Relaxed crystal structures

PdCrO4 (Cmmm), relaxed in r2SCAN:
{"group": "Cmmm", "cell": {"a": 6.341, "b": 6.268, "c": 3.008}, "sites": [["Pd", "2a", 0, 0, 0], ["Cr", "2c", 0.5, 0, 0.5], ["O", "4g", 0.3127, 0, 0], ["O", "4j", 0, 0.2046, 0.5]]}

PdCrO4 (Cmcm), relaxed in r2SCAN:
{"group": "Cmcm", "cell": {"a": 5.599, "b": 8.403, "c": 6.602}, "sites": [["Pd", "4a", 0, 0, 0], ["Cr", "4c", 0, 0.3561, 0.25], ["O", "8f", 0, 0.2466, 0.0475], ["O", "8g", 0.2499, 0.4702, 0.25]]}

PdCrO4 (Pmn21), relaxed in r2SCAN:
{"group": "Pmn2_1", "cell": {"a": 5.517, "b": 5.563, "c": 4.921}, "sites": [["Pd", "2a", 0, 0.0158, 0.96], ["Cr", "2a", 0, 0.6697, 0.336], ["O", "2a", 0, 0.6634, 0.6579], ["O", "2a", 0, 0.4056, 0.2131], ["O", "4b", 0.2419, 0.8436, 0.2129]]}

Pd2CrO5 (C2/m), relaxed in r2SCAN:
{"group": "C2/m", "cell": {"a": 10.318, "b": 6.789, "c": 8.899, "beta": 128.53}, "sites": [["Pd", "4e", 0.25, 0.25, 0], ["Pd", "4i", 0.0432, 0, 0.217], ["Cr", "4i", 0.132, 0.5, 0.2983], ["O", "4i", 0.1749, 0, 0.0356], ["O", "4i", 0.2329, 0.5, 0.5321], ["O", "4i", 0.259, 0.5, 0.2532], ["O", "8j", 1.0065, 0.2987, 0.1962]]}

Cr2O5 (C2/c), relaxed in r2SCAN:
{"group": "C2/c", "cell": {"a": 7.427, "b": 7.62, "c": 6.982, "beta": 118.18}, "sites": [["Cr", "4b", 0, 0.5, 0], ["Cr", "4e", 0, 0.1203, 0.25], ["O", "4e", 0, 0.5429, 0.25], ["O", "8f", 0.2033, -0.006, 0.3492], ["O", "8f", -0.0045, 0.2505, 0.061]]}

Cr3O4 (Immm), relaxed in r2SCAN:
{"group": "Immm", "cell": {"a": 2.867, "b": 2.893, "c": 17.286}, "sites": [["Cr", "2a", 0, 0, 0], ["Cr", "4j", 0.5, 0, 0.1799], ["O", "4j", 0.5, 0, 0.075], ["O", "4j", 0.5, 0, 0.3032]]}

PdCrO4 (Imma), relaxed in r2SCAN:
{"group": "Imma", "cell": {"a": 5.751, "b": 6.62, "c": 7.688}, "sites": [["Pd", "4a", 0, 0, 0], ["Cr", "4e", 0, 0.25, 0.3941], ["O", "8h", 0, 0.0502, 0.2716], ["O", "8i", 0.2497, 0.25, 0.5123]]}
